Relaxed point defects in ZnSnN2 (P-4m2)

Each is one defect in a periodic cell, named by the atoms that it adds and removes. Nearby atoms may have rearranged, and its site needn't be the most stable one. Unless it was free, the lattice is the bulk crystal's, which may come from another functional.

One interstitial Sn atom (N32Sn17Zn16, charge +3, atomic moments summing to 0.8 μB), loosely relaxed in r2SCAN:
65
Lattice="-6.7631 -6.7631 0 6.7631 -6.7631 0 0 -6.7631 9.4034" pbc="T T T"
Zn 6.162 -7.25 0.008
Zn 0.091 -6.756 0.01
Zn 3.289 -6.756 0.01
Sn -5.038 -6.117 0.408
N -0.015 -5.082 1.143
N 3.391 -5.085 1.144
N -3.336 -8.579 1.25
N 0.007 -8.428 1.172
N 3.366 -8.423 1.172
N -0.047 -1.799 1.242
N 0.158 -11.699 1.285
N -3.541 -4.899 1.304
Sn -1.688 -11.868 2.345
Sn -1.696 -5.102 2.346
Sn 1.689 -5.02 2.341
Sn 4.997 -8.502 2.441
Sn -5.077 -8.389 2.415
Sn 1.689 -8.359 2.38
Sn -1.617 -8.504 2.451
Sn 1.681 -11.633 2.839
N -5.072 -10.099 3.535
N -1.672 -13.537 3.55
N -1.655 -10.207 3.563
N 5.035 -10.201 3.56
N -1.711 -6.773 3.552
N 1.688 -6.679 3.566
N 1.69 -13.494 3.675
N 1.686 -9.89 3.783
Zn -3.369 -10.122 4.64
Zn -0.015 -3.36 4.634
Zn -3.373 -13.495 4.677
Zn -0.011 -6.732 4.681
Zn -0.039 -13.517 4.752
Zn 3.419 -13.517 4.753
Zn -0.072 -10.1 4.799
Zn 3.447 -10.102 4.791
N 0.033 -15.234 5.799
N -3.329 -11.794 5.767
N -3.411 -8.47 5.806
N -0.041 -8.396 5.85
N 3.415 -8.398 5.844
N -0.066 -5.029 5.766
N -0.004 -11.815 5.861
N 3.375 -11.813 5.861
Sn -5.078 -11.694 6.8
Sn -1.635 -15.256 6.964
Sn 1.692 -15.202 7.029
Sn -1.704 -11.801 7.032
Sn 5.077 -11.8 7.033
Sn -1.745 -8.488 6.982
Sn 1.69 -8.491 6.958
Sn 1.687 -11.828 7.053
N -5.082 -13.426 7.914
N -1.526 -13.534 8.145
N 1.689 -16.93 8.216
N 1.689 -13.526 8.224
N 4.908 -13.527 8.153
N 1.689 -10.115 8.245
N -1.672 -16.887 8.26
N -1.712 -10.13 8.262
Zn 0.02 -16.83 9.394
Zn 3.362 -16.82 9.392
Zn -2.753 -14.086 9.393
Zn -0.004 -10.203 9.378
Zn 3.382 -10.214 9.375

N in place of one Zn atom (N33Sn16Zn15, charge +1), loosely relaxed in r2SCAN:
64
Lattice="-6.7631 -6.7631 0 6.7631 -6.7631 0 0 -6.7631 9.4034" pbc="T T T"
Zn 3.372 -10.155 0.004
Zn -3.383 -6.769 0.006
Zn -0.001 -6.768 0.015
Zn 0.01 -3.408 0.002
Zn 3.372 -3.378 0.004
Zn 3.126 -6.77 0.192
N -3.378 -8.463 1.144
N -3.378 -5.072 1.14
N -0.043 -11.695 1.19
N 3.369 -8.47 1.161
N 0.002 -8.437 1.156
N 0.002 -5.097 1.155
N 3.369 -5.066 1.159
N -0.043 -1.842 1.196
Sn 1.666 -11.853 2.295
Sn -1.694 -8.459 2.347
Sn -5.098 -8.442 2.299
Sn -1.696 -5.074 2.345
Sn -1.694 -11.835 2.365
Sn 1.671 -8.474 2.378
Sn 5.07 -8.461 2.368
Sn 1.671 -5.059 2.378
N 1.684 -13.528 3.521
N -1.693 -6.765 3.546
N -1.697 -13.528 3.557
N 1.697 -10.17 3.551
N 5.059 -10.164 3.571
N -5.066 -10.127 3.553
N -1.704 -10.133 3.57
N 1.698 -6.766 3.556
Zn -3.391 -6.761 4.646
Zn 0.009 -13.524 4.677
Zn -3.396 -10.155 4.674
Zn 0.014 -10.184 4.659
Zn -6.753 -10.111 4.659
Zn 3.367 -10.135 4.672
Zn 0 -6.763 4.667
Zn 3.38 -6.765 4.702
N 0.004 -15.213 5.844
N -3.376 -11.817 5.835
N 0.004 -11.843 5.848
N 3.386 -8.477 5.834
N 0.029 -8.445 5.833
N 0.029 -5.085 5.833
N 3.374 -11.874 5.857
N -3.389 -8.416 5.855
Sn 5.093 -11.628 6.901
Sn -1.671 -8.662 6.901
Sn -1.693 -15.178 7.031
Sn -1.693 -11.879 7.034
Sn 1.678 -15.23 7.054
Sn -5.05 -11.848 7.07
Sn 1.678 -11.828 7.057
Sn 1.713 -8.449 7.07
N 1.693 -16.905 8.245
N -4.955 -13.53 8.189
N 1.712 -13.53 8.237
N 1.694 -10.152 8.247
N -1.694 -16.876 8.252
N -1.664 -13.53 8.264
N -1.694 -10.179 8.252
N 5.355 -13.529 8.396
N 6.303 -13.531 9.093
Zn 0.009 -16.885 9.401

N in place of one Zn atom (N33Sn16Zn15, charge +3), loosely relaxed in r2SCAN:
64
Lattice="-6.7631 -6.7631 0 6.7631 -6.7631 0 0 -6.7631 9.4034" pbc="T T T"
Zn 0.017 -3.393 0.006
Zn 3.138 -6.773 0.171
N -0.245 -12.2 0.839
N -3.378 -8.473 1.131
N -3.346 -5.077 1.13
N 0.013 -5.128 1.125
N 0.004 -8.501 1.153
N 3.383 -8.471 1.157
N 3.349 -5.075 1.174
N -0.025 -1.79 1.154
Sn -5.106 -8.483 2.268
Sn -1.708 -8.459 2.321
Sn 5.103 -8.5 2.337
Sn -1.638 -5.085 2.343
Sn 1.691 -8.475 2.352
Sn 1.632 -5.07 2.388
Sn 1.917 -11.89 2.48
Sn -1.913 -11.868 2.555
N 1.68 -13.58 3.54
N 1.658 -10.176 3.534
N -1.678 -6.785 3.534
N 1.697 -6.791 3.547
N -1.687 -13.583 3.586
N 5.057 -10.183 3.572
N -5.04 -10.136 3.555
N -1.651 -10.135 3.56
Zn 0.013 -13.536 4.706
Zn 0.021 -10.191 4.717
Zn -6.736 -10.111 4.653
Zn -3.399 -10.149 4.704
Zn 3.379 -10.118 4.683
Zn -3.336 -6.797 4.675
Zn 0.01 -6.787 4.676
Zn 3.344 -6.801 4.735
N 0.015 -15.226 5.838
N 3.353 -11.874 5.819
N -3.351 -11.826 5.814
N 3.363 -8.492 5.838
N 0.046 -8.45 5.849
N 0.048 -5.091 5.801
N 0.009 -11.854 5.854
N -3.341 -8.429 5.86
Sn 5.09 -11.614 6.819
Sn -1.633 -8.667 6.934
Sn -1.701 -15.164 7.001
Sn 1.707 -15.221 7.022
Sn -5.034 -11.874 7.045
Sn -1.687 -11.89 7.047
Sn 1.686 -11.826 7.063
Sn 1.713 -8.43 7.121
N -1.695 -16.886 8.211
N 1.717 -16.915 8.22
N -4.983 -13.508 8.223
N 1.724 -13.54 8.222
N -1.652 -13.545 8.263
N -1.692 -10.187 8.264
N 1.705 -10.159 8.259
N 5.344 -13.333 8.54
Zn 0.02 -16.641 9.181
Zn 3.377 -16.906 9.399
Zn -3.395 -13.552 9.382
Zn 0.012 -13.547 9.393
N 6.011 -12.836 9.384
Zn 3.378 -10.149 9.398

N in place of one Zn atom (N33Sn16Zn15, charge -1), loosely relaxed in r2SCAN:
64
Lattice="-6.7631 -6.7631 0 6.7631 -6.7631 0 0 -6.7631 9.4034" pbc="T T T"
Zn -3.273 -6.728 0.16
N 0.341 -13.091 0.456
N 0.142 -11.767 1.082
N -0.014 -8.487 1.122
N 3.356 -8.463 1.128
N 0.026 -5.164 1.123
N 3.375 -5.07 1.09
N -3.387 -8.467 1.158
N -3.291 -5.015 1.199
N -0.015 -2.053 1.283
Sn -1.679 -11.869 2.251
Sn -5.108 -8.49 2.335
Sn -1.687 -8.481 2.347
Sn 5.071 -8.503 2.313
Sn 1.679 -8.443 2.325
Sn 1.705 -5.071 2.331
Sn 1.816 -11.797 2.414
Sn -1.6 -5.052 2.393
N -1.676 -13.533 3.468
N 1.691 -13.53 3.515
N -1.659 -10.207 3.484
N -1.686 -6.785 3.537
N 1.694 -6.767 3.532
N -5.036 -10.178 3.568
N 1.671 -10.111 3.557
N 5.035 -10.149 3.605
Zn -0.011 -13.518 4.66
Zn -3.359 -10.187 4.679
Zn -0.012 -10.156 4.706
Zn -6.755 -10.147 4.697
Zn 3.356 -10.124 4.731
Zn -3.377 -6.773 4.699
Zn -0.003 -6.772 4.705
Zn 3.395 -6.765 4.671
N -0.028 -15.198 5.82
N -0.02 -11.852 5.833
N -3.376 -11.849 5.812
N 3.347 -11.829 5.812
N -3.384 -8.485 5.786
N -0.038 -8.481 5.82
N 3.346 -8.444 5.83
N -0.018 -5.063 5.835
Sn -1.73 -15.232 7.009
Sn 1.694 -15.227 6.98
Sn 5.052 -11.867 7.026
Sn -1.714 -11.843 7.023
Sn 1.68 -11.806 7.027
Sn -1.707 -8.449 7.042
Sn -5.08 -11.982 7.064
Sn 1.628 -8.262 7.085
N -1.689 -16.916 8.22
N 1.717 -16.927 8.164
N -1.774 -13.542 8.236
N 1.629 -13.533 8.197
N 4.913 -13.535 8.158
N -1.697 -10.166 8.221
N 1.69 -10.083 8.19
N -5.384 -13.247 9.175
Zn 0.044 -16.844 9.276
Zn 3.343 -13.545 9.347
Zn 0.006 -10.202 9.348
Zn 3.364 -10.121 9.348
Zn -0.027 -13.567 9.358
Zn -3.385 -10.141 9.358

N in place of one Zn atom (N33Sn16Zn15, charge +2, atomic moments summing to 0.8 μB), loosely relaxed in r2SCAN:
64
Lattice="-6.7631 -6.7631 0 6.7631 -6.7631 0 0 -6.7631 9.4034" pbc="T T T"
Zn 0.012 -3.406 0.007
Zn 3.251 -6.751 0.114
N -0.206 -12.133 0.807
N -3.386 -8.457 1.145
N 0.002 -8.501 1.134
N 3.378 -8.457 1.144
N -3.386 -5.084 1.108
N 3.298 -5.05 1.143
N -0.02 -5.105 1.152
N -0.021 -1.814 1.202
Sn 1.686 -11.935 2.255
Sn -5.078 -8.482 2.332
Sn -1.695 -8.458 2.324
Sn 1.682 -8.489 2.346
Sn -1.711 -5.085 2.345
Sn -1.823 -11.861 2.355
Sn 5.064 -8.482 2.36
Sn 1.63 -5.077 2.395
N -1.684 -13.528 3.533
N 1.682 -13.546 3.526
N -1.658 -10.168 3.504
N 1.635 -10.241 3.465
N -1.694 -6.782 3.536
N 5.05 -10.174 3.564
N -5.049 -10.148 3.589
N 1.681 -6.799 3.551
Zn 0.007 -13.514 4.69
Zn -0.002 -10.168 4.698
Zn 3.349 -10.19 4.665
Zn -3.341 -10.12 4.713
Zn 6.758 -10.14 4.692
Zn -3.363 -6.772 4.689
Zn -0.017 -6.78 4.694
Zn 3.367 -6.766 4.697
N 0.022 -15.214 5.834
N -3.364 -11.818 5.821
N 3.367 -8.488 5.798
N 3.391 -11.874 5.878
N 0.005 -11.839 5.85
N -3.295 -8.408 5.921
N 0.009 -8.45 5.862
N -0.006 -5.093 5.854
Sn -1.698 -15.163 6.987
Sn 1.715 -15.218 7.036
Sn -5.053 -11.835 7.028
Sn -1.688 -11.821 7.042
Sn 5.084 -11.708 7.024
Sn 1.683 -11.836 7.059
Sn -1.6 -8.459 7.132
Sn 1.71 -8.459 7.057
N 1.69 -16.914 8.241
N -1.725 -16.832 8.237
N -4.95 -13.514 8.193
N -1.668 -13.516 8.235
N 1.723 -13.536 8.246
N 1.682 -10.15 8.245
N -1.689 -10.148 8.281
N 5.374 -13.335 8.557
Zn -0.021 -16.793 9.265
Zn -3.359 -13.549 9.388
Zn 0.007 -13.539 9.397
N 6.43 -13.201 9.387
Zn -3.388 -10.146 9.398
Zn 3.348 -10.118 9.395

N in place of one Sn atom (N33Sn15Zn16, charge +1), loosely relaxed in r2SCAN:
64
Lattice="-6.7631 -6.7631 0 6.7631 -6.7631 0 0 -6.7631 9.4034" pbc="T T T"
Zn -3.365 -10.135 0.006
Zn 0.095 -10.149 0.032
Zn -6.669 -6.766 0.035
Zn -0.008 -6.762 0.001
Zn 3.396 -6.773 0.009
Zn -0.008 -3.385 -0.001
N -3.32 -5.075 1
N -0.047 -8.478 1.145
N 3.355 -8.485 1.142
N -3.407 -8.426 1.142
N 0.04 -5.073 1.139
N -0.047 -1.672 1.147
N 3.455 -5.072 1.153
N 0.346 -11.837 1.567
Sn -1.771 -5.072 2.234
Sn 1.652 -8.593 2.283
Sn -5.11 -8.316 2.284
Sn 1.712 -5.071 2.336
Sn -1.671 -11.834 2.421
Sn 5.032 -8.477 2.355
Sn -1.73 -8.43 2.355
N 1.219 -11.836 2.67
N 1.554 -13.01 3.302
N 1.556 -10.661 3.301
N 5.047 -10.174 3.521
N -5.068 -10.052 3.502
N 1.691 -6.854 3.5
N -1.72 -6.733 3.523
N -1.697 -13.543 3.56
N -1.695 -10.126 3.562
Zn -0.005 -6.75 4.646
Zn -0.003 -3.389 4.645
Zn 3.403 -13.398 4.668
Zn 3.409 -10.268 4.667
Zn -3.415 -10.108 4.7
Zn 3.345 -6.795 4.697
Zn -0.096 -13.478 4.762
Zn -0.094 -10.187 4.763
N 0.03 -15.206 5.788
N -3.385 -11.834 5.819
N 0.029 -8.46 5.789
N 3.372 -8.531 5.794
N -3.391 -8.373 5.796
N -0.004 -5.07 5.82
N -0.008 -11.833 5.889
N 3.375 -11.833 5.907
Sn -1.673 -15.257 7.013
Sn 1.699 -15.203 7.034
Sn -5.075 -11.835 7.025
Sn 1.699 -8.465 7.034
Sn -1.673 -8.412 7.015
Sn -1.724 -11.835 7.09
Sn 1.682 -11.835 7.099
Sn 5.099 -11.837 7.066
N 1.699 -16.905 8.219
N -1.672 -13.577 8.203
N -5.066 -13.528 8.22
N -1.672 -10.093 8.203
N -1.631 -16.925 8.291
N 1.703 -13.539 8.269
N 5.131 -13.509 8.294
N 1.704 -10.13 8.268
Zn -3.376 -13.476 9.395
Zn -3.376 -10.201 9.397

N in place of one Sn atom (N33Sn15Zn16, charge -1), loosely relaxed in r2SCAN:
64
Lattice="-6.7631 -6.7631 0 6.7631 -6.7631 0 0 -6.7631 9.4034" pbc="T T T"
Zn -6.68 -6.778 0.001
Zn -3.462 -6.781 0.001
Zn 0 -6.77 0.04
Zn 3.389 -6.773 0.035
Zn 0.141 -10.178 0.075
Zn 3.247 -10.187 0.075
N -3.371 -8.483 1.112
N -0.01 -1.718 1.112
N 0.031 -8.477 1.168
N 3.358 -8.481 1.166
N -0.094 -5.076 1.185
N 3.485 -5.081 1.177
N 0.48 -11.957 1.344
N -3.842 -5.195 1.334
N 1.699 -12.099 2.172
Sn -1.686 -8.48 2.322
Sn 5.072 -8.48 2.323
Sn -5.074 -8.365 2.309
Sn 1.697 -5.045 2.347
Sn -1.504 -11.854 2.361
Sn 1.696 -8.506 2.446
Sn -1.868 -5.09 2.366
N 1.695 -13.126 3.164
N -1.665 -13.549 3.525
N -1.672 -10.162 3.535
N 5.054 -10.159 3.541
N -5.073 -10.083 3.517
N -1.713 -6.788 3.529
N 1.692 -6.716 3.553
N 1.688 -10.024 3.718
Zn 0.039 -13.419 4.614
Zn 3.347 -13.418 4.617
Zn -3.381 -10.12 4.664
Zn 0.027 -10.139 4.694
Zn 3.353 -10.126 4.696
Zn -0.008 -6.766 4.686
Zn 3.395 -6.765 4.686
Zn 0.002 -3.356 4.665
N 0.023 -15.148 5.791
N -3.366 -11.814 5.821
N -3.398 -8.387 5.803
N -0.013 -5.051 5.819
N -0.009 -11.832 5.877
N 3.391 -11.827 5.873
N -0.056 -8.443 5.885
N 3.444 -8.429 5.897
Sn 1.692 -15.201 7.028
Sn -5.07 -11.847 6.997
Sn 1.692 -8.483 7.003
Sn -1.642 -15.204 7.093
Sn -1.708 -11.839 7.068
Sn 1.693 -11.843 7.06
Sn 5.092 -11.835 7.067
Sn -1.73 -8.443 7.091
N 1.692 -16.917 8.193
N -5.071 -13.541 8.183
N -1.597 -16.927 8.305
N -1.714 -13.506 8.312
N 1.693 -13.532 8.274
N 5.101 -13.505 8.305
N -1.781 -10.167 8.3
N 1.692 -10.156 8.26
Zn -0.032 -10.174 9.396
Zn 3.414 -10.175 9.397

N in place of one Sn atom (N33Sn15Zn16, charge -3), loosely relaxed in r2SCAN:
64
Lattice="-6.7631 -6.7631 0 6.7631 -6.7631 0 0 -6.7631 9.4034" pbc="T T T"
Zn -3.384 -6.8 0.01
Zn -0.007 -6.753 0.02
Zn 3.326 -6.748 0.043
Zn -0.004 -3.403 0.034
Zn 3.339 -3.398 0.051
N -3.089 -5.077 0.815
N 0.895 -11.681 0.978
N 3.256 -5.075 1.148
N -3.417 -8.473 1.173
N -0.016 -8.441 1.197
N 3.344 -8.443 1.166
N 0.007 -5.079 1.167
N -0.017 -1.705 1.203
N 1.674 -11.734 1.816
Sn -1.641 -11.911 2.195
Sn -1.766 -5.088 2.28
Sn -1.728 -8.494 2.393
Sn 1.682 -8.497 2.443
Sn -5.082 -8.395 2.448
Sn 5.031 -8.449 2.395
Sn 1.658 -5.067 2.381
N -1.759 -10.201 3.548
N 5.05 -10.183 3.541
N -1.707 -6.758 3.54
N -1.788 -13.548 3.609
N -5.105 -10.166 3.58
N 1.657 -6.734 3.579
N 1.642 -13.633 3.704
N 1.651 -10.009 3.712
Zn -0.03 -13.495 4.641
Zn 3.318 -13.471 4.631
Zn -0.027 -10.202 4.633
Zn 3.32 -10.177 4.65
Zn -3.399 -10.168 4.693
Zn -0.029 -6.762 4.687
Zn 3.338 -6.756 4.725
Zn -0.036 -3.402 4.682
N -0.052 -15.256 5.842
N -3.372 -8.449 5.836
N -0.044 -8.435 5.842
N -3.408 -11.837 5.911
N -0.054 -11.842 5.882
N 3.38 -11.83 5.886
N 3.368 -8.46 5.884
N -0.026 -5.079 5.887
Sn -1.71 -15.239 7.044
Sn 1.677 -15.182 6.958
Sn 1.66 -11.832 7.035
Sn 1.654 -8.478 7.007
Sn -1.709 -8.441 7.033
Sn -5.095 -11.832 7.09
Sn -1.711 -11.841 7.115
Sn 5.052 -11.841 7.083
N 1.696 -16.846 8.206
N -1.669 -13.579 8.24
N 1.668 -13.535 8.222
N -1.651 -10.099 8.232
N 1.673 -10.142 8.243
N -1.692 -16.923 8.299
N -5.112 -13.559 8.252
N 5.049 -13.526 8.283
Zn 0.031 -16.699 9.321
Zn 3.403 -16.877 9.395
Zn -0.022 -6.913 9.376

N in place of one Sn atom (N33Sn15Zn16, charge +2, atomic moments summing to 0.7 μB), loosely relaxed in r2SCAN:
64
Lattice="-6.7631 -6.7631 0 6.7631 -6.7631 0 0 -6.7631 9.4034" pbc="T T T"
Zn -3.373 -10.14 0.007
Zn 0.079 -10.141 0.029
Zn -6.684 -6.772 0.029
Zn 3.39 -6.771 0.009
N -3.144 -5.069 0.889
N -0.058 -8.472 1.144
N -3.418 -8.419 1.148
N 0.04 -5.072 1.139
N -0.057 -1.676 1.144
N 3.345 -8.488 1.151
N 3.448 -5.073 1.157
N 0.349 -11.837 1.564
Sn 1.636 -8.578 2.286
Sn -5.126 -8.33 2.285
Sn -1.667 -5.071 2.323
Sn 1.721 -5.072 2.348
Sn -1.672 -11.836 2.417
Sn 5.03 -8.464 2.355
Sn -1.734 -8.444 2.354
N 1.218 -11.836 2.665
N 1.582 -13.011 3.281
N 1.581 -10.661 3.281
N 5.032 -10.159 3.535
N -5.078 -10.055 3.507
N 1.683 -6.852 3.506
N -1.732 -6.748 3.533
N -1.693 -13.539 3.562
N -1.694 -10.131 3.561
Zn 3.394 -13.406 4.687
Zn 3.395 -10.261 4.689
Zn -3.418 -10.108 4.698
Zn -0.006 -6.762 4.665
Zn 3.344 -6.797 4.696
Zn -0.005 -3.378 4.665
Zn -0.084 -13.484 4.753
Zn -0.086 -10.184 4.754
N 0.015 -15.196 5.803
N -3.392 -11.835 5.81
N 0.014 -8.471 5.802
N 3.364 -8.521 5.803
N -3.399 -8.383 5.802
N -0.013 -5.07 5.819
N 0.004 -11.835 5.872
N 3.373 -11.835 5.911
Sn -1.686 -15.251 7.024
Sn 1.689 -15.203 7.038
Sn -5.081 -11.834 7.016
Sn -1.717 -11.835 7.048
Sn 1.689 -8.467 7.038
Sn -1.686 -8.419 7.023
Sn 1.683 -11.836 7.102
Sn 5.094 -11.837 7.073
N 1.69 -16.91 8.224
N -1.68 -13.551 8.212
N -5.072 -13.522 8.224
N -1.681 -10.118 8.21
N -1.642 -16.921 8.294
N 1.697 -13.54 8.273
N 5.121 -13.515 8.295
N 1.697 -10.131 8.272
Zn -3.379 -13.537 9.359
Zn -0.003 -13.529 9.4
Zn -3.38 -10.128 9.358
Zn -0.003 -10.143 9.398

N in place of one Sn atom (N33Sn15Zn16, charge -2, atomic moments summing to 0.7 μB), loosely relaxed in r2SCAN:
64
Lattice="-6.7631 -6.7631 0 6.7631 -6.7631 0 0 -6.7631 9.4034" pbc="T T T"
Zn -3.376 -6.784 0.008
Zn -0.001 -6.752 0.018
Zn 3.341 -6.76 0.024
Zn -0.002 -3.397 0.02
Zn 3.344 -3.388 0.028
N -3.199 -5.069 0.887
N 0.674 -11.769 1.052
N 3.275 -5.074 1.14
N -3.41 -8.472 1.163
N -0.007 -8.447 1.189
N 3.353 -8.44 1.159
N -0.023 -5.072 1.157
N -0.007 -1.694 1.191
N 1.511 -11.805 1.863
Sn -1.729 -11.855 2.31
Sn -1.786 -5.077 2.301
Sn -1.719 -8.461 2.372
Sn 1.69 -8.502 2.431
Sn 5.041 -8.452 2.371
Sn -5.072 -8.4 2.436
Sn 1.635 -5.076 2.372
N 5.061 -10.163 3.542
N -1.699 -6.752 3.544
N -1.754 -13.533 3.584
N -5.092 -10.17 3.567
N -1.744 -10.159 3.564
N 1.672 -6.741 3.57
N 1.659 -13.639 3.694
N 1.664 -10.034 3.682
Zn -0.005 -13.495 4.649
Zn 3.331 -13.475 4.64
Zn 0 -10.188 4.641
Zn 3.328 -10.18 4.647
Zn -3.407 -10.152 4.708
Zn -0.017 -6.759 4.688
Zn 3.347 -6.762 4.718
Zn -0.022 -3.391 4.684
N -0.043 -15.244 5.848
N -0.036 -8.436 5.848
N -3.393 -11.837 5.89
N -0.04 -11.837 5.873
N 3.387 -11.83 5.884
N 3.392 -8.458 5.87
N -3.365 -8.448 5.853
N -0.021 -5.074 5.876
Sn 1.681 -15.182 6.973
Sn 1.67 -11.839 7.033
Sn 1.676 -8.479 6.993
Sn -1.699 -8.439 7.047
Sn -1.698 -15.23 7.056
Sn -5.086 -11.836 7.067
Sn -1.7 -11.84 7.097
Sn 5.062 -11.84 7.077
N 1.698 -16.864 8.207
N -5.073 -13.558 8.226
N -1.666 -13.562 8.248
N 1.676 -13.533 8.232
N -1.663 -10.111 8.241
N 1.677 -10.141 8.236
N -1.686 -16.924 8.302
N 5.072 -13.515 8.299
Zn 0.046 -16.704 9.309
Zn 0.032 -6.957 9.316
Zn 3.386 -16.886 9.398

Zn in place of one N atom (N31Sn16Zn17, charge +1), loosely relaxed in r2SCAN:
64
Lattice="-6.7631 -6.7631 0 6.7631 -6.7631 0 0 -6.7631 9.4034" pbc="T T T"
Zn 3.282 -6.813 0.033
Zn -3.35 -6.739 0.034
Zn -0.01 -6.727 0.009
Zn -3.355 -3.405 0.033
Zn -0.011 -3.416 0.012
Zn 3.282 -3.326 0.033
Zn -1.442 -11.834 0.094
N 3.391 -8.46 1.162
N -3.371 -8.445 1.165
N 0.006 -8.427 1.187
N -3.38 -5.072 1.171
N -0.022 -5.073 1.163
N 3.363 -5.07 1.175
N 0.007 -1.716 1.188
Sn 1.574 -11.835 2.265
Sn -1.693 -8.458 2.381
Sn 1.712 -8.472 2.388
Sn 5.068 -8.452 2.379
Sn -5.051 -8.438 2.391
Sn -1.714 -5.074 2.365
Sn 1.658 -5.073 2.359
Sn -1.666 -11.835 2.515
N -1.68 -13.554 3.631
N 1.694 -13.522 3.566
N -5.053 -10.145 3.554
N -1.679 -10.118 3.632
N 1.694 -10.149 3.566
N 5.083 -10.142 3.567
N -1.678 -6.768 3.57
N 1.713 -6.765 3.551
Zn -3.4 -13.524 4.728
Zn 0.044 -13.53 4.731
Zn -3.399 -10.151 4.727
Zn -6.738 -10.117 4.668
Zn 0.045 -10.136 4.733
Zn 3.367 -10.139 4.657
Zn -3.396 -6.771 4.657
Zn 0.031 -6.79 4.668
N 3.324 -11.837 5.789
N 3.395 -8.465 5.847
N -3.368 -8.446 5.847
N 0.065 -5.072 5.781
N 0.008 -15.235 5.866
N -3.377 -11.838 5.871
N -0.002 -11.834 5.869
N 0.009 -8.434 5.869
Sn 5.075 -11.836 6.803
Sn -1.69 -15.199 7.038
Sn 1.713 -15.201 7.025
Sn -1.69 -8.472 7.041
Sn 1.714 -8.47 7.028
Sn -5.064 -11.837 7.053
Sn -1.686 -11.835 7.067
Sn 1.686 -11.835 7.056
N -1.689 -16.985 8.216
N 1.725 -16.902 8.246
N -5.035 -13.533 8.249
N 1.675 -13.53 8.248
N 5.076 -13.448 8.218
N 1.675 -10.141 8.25
N -1.686 -13.535 8.261
N -1.687 -10.137 8.264
Zn 0.088 -16.602 9.27
Zn 0.09 -7.064 9.274

Zn in place of one N atom (N31Sn16Zn17, charge -1), loosely relaxed in r2SCAN:
64
Lattice="-6.7631 -6.7631 0 6.7631 -6.7631 0 0 -6.7631 9.4034" pbc="T T T"
Zn 3.408 -10.114 0.009
Zn -3.358 -6.79 0.01
Zn 3.346 -6.771 0.035
Zn 3.343 -3.37 0.036
Zn -0.185 -11.838 0.451
N -3.318 -5.07 1.112
N -0.036 -5.075 1.128
N -3.395 -8.455 1.195
N -0.01 -8.397 1.219
N 3.37 -8.45 1.194
N 3.239 -5.071 1.154
N -0.01 -1.751 1.221
Sn 1.66 -11.834 2.228
Sn -1.697 -5.071 2.34
Sn -1.773 -11.836 2.355
Sn -1.721 -8.472 2.416
Sn 1.696 -8.464 2.418
Sn -5.067 -8.444 2.42
Sn 5.042 -8.436 2.417
Sn 1.612 -5.073 2.363
N -1.767 -13.523 3.626
N 1.7 -13.484 3.557
N -5.121 -10.158 3.576
N 1.699 -10.186 3.557
N 5.077 -10.163 3.561
N -1.767 -10.148 3.624
N 1.638 -6.751 3.577
N -1.689 -6.744 3.558
Zn -0.016 -13.485 4.656
Zn 3.394 -13.442 4.688
Zn -3.453 -10.193 4.73
Zn -0.017 -10.192 4.656
Zn 3.394 -10.224 4.687
Zn 6.739 -10.17 4.735
Zn -0.03 -6.738 4.734
Zn 3.308 -6.713 4.729
N 3.366 -8.486 5.742
N -3.396 -8.419 5.741
N -0.019 -15.193 5.806
N -0.02 -8.48 5.803
N -3.467 -11.835 5.941
N -0.012 -11.838 5.861
N 3.426 -11.833 5.938
N -0.016 -5.072 5.904
Sn 1.712 -15.137 6.936
Sn 1.709 -8.534 6.936
Sn -1.739 -15.166 6.961
Sn -1.716 -11.836 7.049
Sn -1.738 -8.505 6.96
Sn 1.685 -11.835 7.059
Sn -5.15 -11.835 7.195
Sn 5.117 -11.835 7.186
N 1.767 -16.767 8.192
N -4.998 -13.668 8.191
N -1.689 -13.53 8.229
N 1.676 -13.53 8.241
N -1.689 -10.141 8.228
N 1.673 -10.141 8.241
N -1.735 -16.794 8.255
N 5.031 -13.641 8.254
Zn 0.052 -16.403 9.133
Zn 0.053 -7.272 9.135
Zn -0.015 -13.492 9.386
Zn -0.017 -10.184 9.388

Zn in place of one N atom (N31Sn16Zn17, charge +2, atomic moments summing to 0.7 μB), relaxed in r2SCAN:
64
Lattice="-6.7631 -6.7631 0 6.7631 -6.7631 0 0 -6.7631 9.4034" pbc="T T T"
Zn 3.281 -6.819 0.027
Zn -3.354 -6.746 0.024
Zn -0.012 -6.73 0.005
Zn -3.358 -3.398 0.023
Zn -0.012 -3.415 0.008
Zn 3.281 -3.321 0.029
Zn -1.439 -11.835 0.11
N 3.388 -8.462 1.159
N -3.374 -8.443 1.162
N -0.002 -8.432 1.179
N -3.38 -5.072 1.165
N -0.008 -5.073 1.16
N 3.408 -5.071 1.179
N -0.002 -1.713 1.18
Sn 1.639 -11.835 2.321
Sn -1.696 -8.455 2.377
Sn 1.705 -8.461 2.371
Sn 5.065 -8.454 2.375
Sn -5.058 -8.448 2.372
Sn -1.698 -5.074 2.366
Sn 1.675 -5.073 2.358
Sn -1.671 -11.835 2.568
N -5.047 -10.143 3.547
N 1.719 -6.766 3.545
N -1.685 -13.568 3.641
N 1.679 -13.53 3.559
N -1.684 -10.103 3.643
N 1.681 -10.141 3.559
N 5.08 -10.143 3.561
N -1.682 -6.766 3.565
Zn 0.035 -13.539 4.745
Zn -6.737 -10.12 4.662
Zn -3.405 -10.145 4.736
Zn 0.038 -10.13 4.745
Zn 3.371 -10.135 4.659
Zn -3.395 -6.772 4.658
Zn 0.032 -6.786 4.662
Zn 3.359 -6.765 4.736
N 3.319 -11.836 5.785
N 0.061 -5.072 5.776
N 0.007 -15.243 5.869
N -3.38 -11.836 5.867
N -0.004 -11.835 5.864
N 3.393 -8.47 5.852
N -3.37 -8.439 5.852
N 0.009 -8.426 5.871
Sn 5.072 -11.836 6.795
Sn -1.689 -15.204 7.04
Sn 1.711 -15.202 7.033
Sn -5.068 -11.837 7.047
Sn -1.688 -8.468 7.04
Sn 1.712 -8.469 7.035
Sn -1.688 -11.835 7.063
Sn 1.683 -11.835 7.056
N -1.69 -16.996 8.22
N 1.724 -16.906 8.247
N -5.037 -13.529 8.249
N 1.674 -13.528 8.25
N 5.075 -13.438 8.221
N -1.688 -13.538 8.259
N -1.689 -10.134 8.261
N 1.674 -10.144 8.251
Zn 0.085 -16.597 9.255
Zn 0.085 -7.073 9.257
